Relaxed point defects in VTi3C4 (Pm-3m)

Each is one defect in a periodic cell, named by the atoms that it adds and removes. Nearby atoms may have rearranged, and its site needn't be the most stable one. Unless it was free, the lattice is the bulk crystal's, which may come from another functional.

Cu in place of one Ti atom (C36CuTi26V9, net moment 0.8 μB), relaxed in r2SCAN:
72
Lattice="0 -4.2791 -8.5581 -8.5581 0 4.2791 -4.2791 8.5581 0" pbc="T T T"
C -4.28 -4.278 -6.415
Ti -4.281 -2.142 -6.417
C -2.174 -2.138 -6.419
C -4.279 0.004 -6.417
Ti -2.114 -0.021 -6.418
C -6.415 2.139 -6.414
Ti -4.273 2.123 -6.412
Ti -6.395 4.298 -6.416
C -4.278 4.263 -6.424
V -8.556 -4.265 -4.264
C -8.556 -2.137 -4.298
Ti -6.436 -2.138 -4.26
C -4.276 -2.137 -4.278
Ti -2.115 -2.137 -4.296
C -10.685 -0.007 -4.272
V -8.555 -0.013 -4.289
C -6.425 -0.007 -4.273
V -4.276 -0.012 -4.271
C -2.128 -0.007 -4.284
Ti -10.689 2.141 -4.27
C -8.554 2.15 -4.276
Ti -6.415 2.141 -4.278
C -4.276 2.134 -4.28
C -10.703 4.29 -4.271
V -8.553 4.296 -4.286
C -6.406 4.29 -4.283
V -4.275 4.294 -4.268
C -4.274 6.42 -4.258
Cu -8.555 -2.137 -2.138
C -6.377 -2.136 -2.137
Ti -4.271 -2.133 -2.139
C -8.552 0.02 -2.134
Ti -6.434 -0.015 -2.14
C -4.271 0.003 -2.14
Ti -2.131 0.003 -2.139
C -10.694 2.142 -2.138
C -6.416 2.144 -2.141
Ti -4.276 2.138 -2.14
C -2.135 2.14 -2.145
Ti -8.557 2.16 -2.144
Ti -10.716 4.304 -2.137
C -8.552 4.279 -2.138
Ti -6.41 4.286 -2.139
C -4.273 4.281 -2.136
C -6.415 6.422 -2.133
Ti -4.269 6.425 -2.115
V -8.552 -0.011 -0.012
C -6.425 -0.004 -0.006
V -4.275 0.002 0.002
C -2.128 0.008 0.009
Ti -10.699 2.141 -0.007
C -8.556 2.15 -0.002
Ti -6.418 2.14 -0.006
C -4.278 2.14 -0.003
Ti -2.121 2.14 0.018
C -10.704 4.29 -0.004
V -8.556 4.295 -0.001
C -6.415 4.281 0.001
V -4.273 4.267 0.005
Ti -10.709 6.422 -0.015
C -8.552 6.422 0.005
Ti -6.412 6.422 0.008
C -4.274 6.413 0.005
C -8.555 0.002 2.14
Ti -6.421 0.001 2.142
Ti -8.561 2.137 2.117
C -6.415 2.14 2.136
Ti -10.694 4.281 2.141
C -8.557 4.281 2.138
Ti -6.42 4.276 2.141
C -10.695 6.422 2.148
Ti -8.555 6.423 2.143

Cu in place of one V atom (C36CuTi27V8), relaxed in r2SCAN:
72
Lattice="0 -4.2791 -8.5581 -8.5581 0 4.2791 -4.2791 8.5581 0" pbc="T T T"
Ti -4.279 -2.15 -6.416
C -2.133 -2.146 -6.425
C -4.279 -0.008 -6.417
Ti -2.142 0 -6.429
C -6.411 2.145 -6.423
Ti -4.276 2.15 -6.425
Ti -6.402 4.279 -6.43
C -4.275 4.278 -6.329
C -8.558 -2.05 -4.283
Ti -6.429 -2.146 -4.282
C -4.271 -2.138 -4.28
Ti -2.129 -2.137 -4.279
C 0 -2.14 -4.279
V -8.562 0.025 -4.293
C -6.415 0.007 -4.283
V -4.277 -0.002 -4.281
C -2.141 0 -4.287
C -8.55 2.143 -4.283
Ti -6.408 2.147 -4.28
C -4.275 2.136 -4.272
Ti -2.14 2.14 -4.279
Ti -10.709 2.157 -4.279
C -10.608 4.283 -4.278
V -8.533 4.293 -4.283
C -6.415 4.283 -4.271
V -4.265 4.283 -4.254
Ti -8.558 -2.15 -2.157
Ti -6.426 -0.001 -2.15
Ti -10.704 4.282 -2.15
C -6.424 -2.144 -2.147
Ti -4.279 -2.14 -2.14
C -8.562 0.008 -2.143
C -4.286 -0.004 -2.143
Ti -2.133 -0.003 -2.129
C -10.702 2.147 -2.145
C -6.419 2.14 -2.14
Ti -4.278 2.129 -2.132
C -2.135 2.132 -2.134
Ti -8.559 2.15 -2.147
C -8.551 4.283 -2.136
Ti -6.411 4.28 -2.129
C -4.275 4.271 -2.136
C -6.413 6.423 -2.132
Ti -4.279 6.43 -2.122
V -8.573 -0.004 -0.025
C -6.422 -0.004 -0.008
V -4.304 -0.014 0.004
C -2.229 -0.004 -0.001
Cu 0 0 0
C -8.562 2.143 -0.007
Ti -6.429 2.132 0.001
C -4.287 2.136 0.004
Ti -2.129 2.122 0
C -10.696 4.28 0.008
V -8.56 4.281 0.002
C -6.422 4.272 0.004
V -4.275 4.254 0.014
C -2.14 4.279 0
C -4.28 6.329 0.004
Ti -10.708 6.416 0
C -8.566 6.417 0
Ti -6.408 6.425 0.003
C -8.562 0.001 2.05
C -4.279 0 2.14
Ti -8.561 2.129 2.146
C -6.426 2.134 2.144
Ti -10.696 4.279 2.15
C -8.559 4.287 2.138
Ti -6.419 4.279 2.14
C -10.704 6.425 2.146
Ti -8.558 6.429 2.137
Ti -6.436 0 2.15

Cu in place of one C atom (C35CuTi27V9), relaxed in r2SCAN:
72
Lattice="0 -4.2791 -8.5581 -8.5581 0 4.2791 -4.2791 8.5581 0" pbc="T T T"
Ti -4.283 -2.146 -6.403
C -2.138 -2.131 -6.417
C -4.276 0.002 -6.417
Ti -2.141 -0.023 -6.398
C -6.413 2.134 -6.418
Ti -4.268 2.15 -6.432
C -8.556 4.282 -6.402
Ti -6.415 4.281 -6.417
C -4.274 4.28 -6.432
C -8.554 -2.151 -4.28
C -4.275 -2.15 -4.276
Ti -2.122 -2.122 -4.273
Ti -6.407 -1.941 -4.277
V -8.555 0.002 -4.278
C -6.418 0.031 -4.281
V -4.247 0.03 -4.268
C -2.132 0.002 -4.279
Ti -10.702 1.945 -4.279
Ti -6.396 2.132 -4.278
C -4.275 2.137 -4.273
Ti -2.136 2.125 -4.257
C -8.555 2.155 -4.276
Cu -10.694 4.281 -4.278
V -8.319 4.273 -4.269
C -6.385 4.282 -4.275
V -4.304 4.276 -4.244
Ti -2.148 -0.001 -2.159
C -8.552 4.28 -2.153
Ti -8.548 -2.151 -2.148
C -6.414 -2.139 -2.141
C -8.557 0.001 -2.134
Ti -6.416 0.022 -2.129
C -4.273 0.005 -2.136
C -10.696 2.143 -2.139
C -6.413 2.137 -2.134
Ti -4.276 2.142 -2.138
C -2.138 2.146 -2.142
Ti -8.566 2.152 -2.145
Ti -6.403 4.284 -2.117
C -4.278 4.278 -2.14
Ti -8.561 6.407 -2.15
C -6.415 6.42 -2.138
Ti -4.27 6.434 -2.127
Ti -10.697 4.276 -1.941
C -8.557 -2.136 0.002
V -8.589 -0.006 -0.026
C -6.421 0.005 -0.029
V -4.247 0.007 -0.033
C -2.167 0.001 -0.002
V -0.232 0.01 -0.008
C -8.555 2.142 0.001
C -4.276 2.145 -0.003
Ti -6.416 2.158 -0.02
Ti -2.155 2.151 0.001
C -10.688 4.278 0.031
V -8.521 4.289 0.028
C -6.419 4.281 0.002
V -4.304 4.253 -0.009
C -2.133 4.252 0.004
Ti -10.694 6.421 0.001
C -8.552 6.419 0
Ti -6.429 6.405 -0.004
C -4.276 6.432 -0.001
Ti -6.412 0.007 1.944
Ti -8.543 2.131 2.147
C -6.414 2.14 2.142
Ti -10.693 4.261 2.131
C -8.552 4.282 2.136
Ti -6.41 4.306 2.121
C -10.695 6.422 2.143
C -8.557 0.003 2.155
Ti -8.561 6.434 2.151
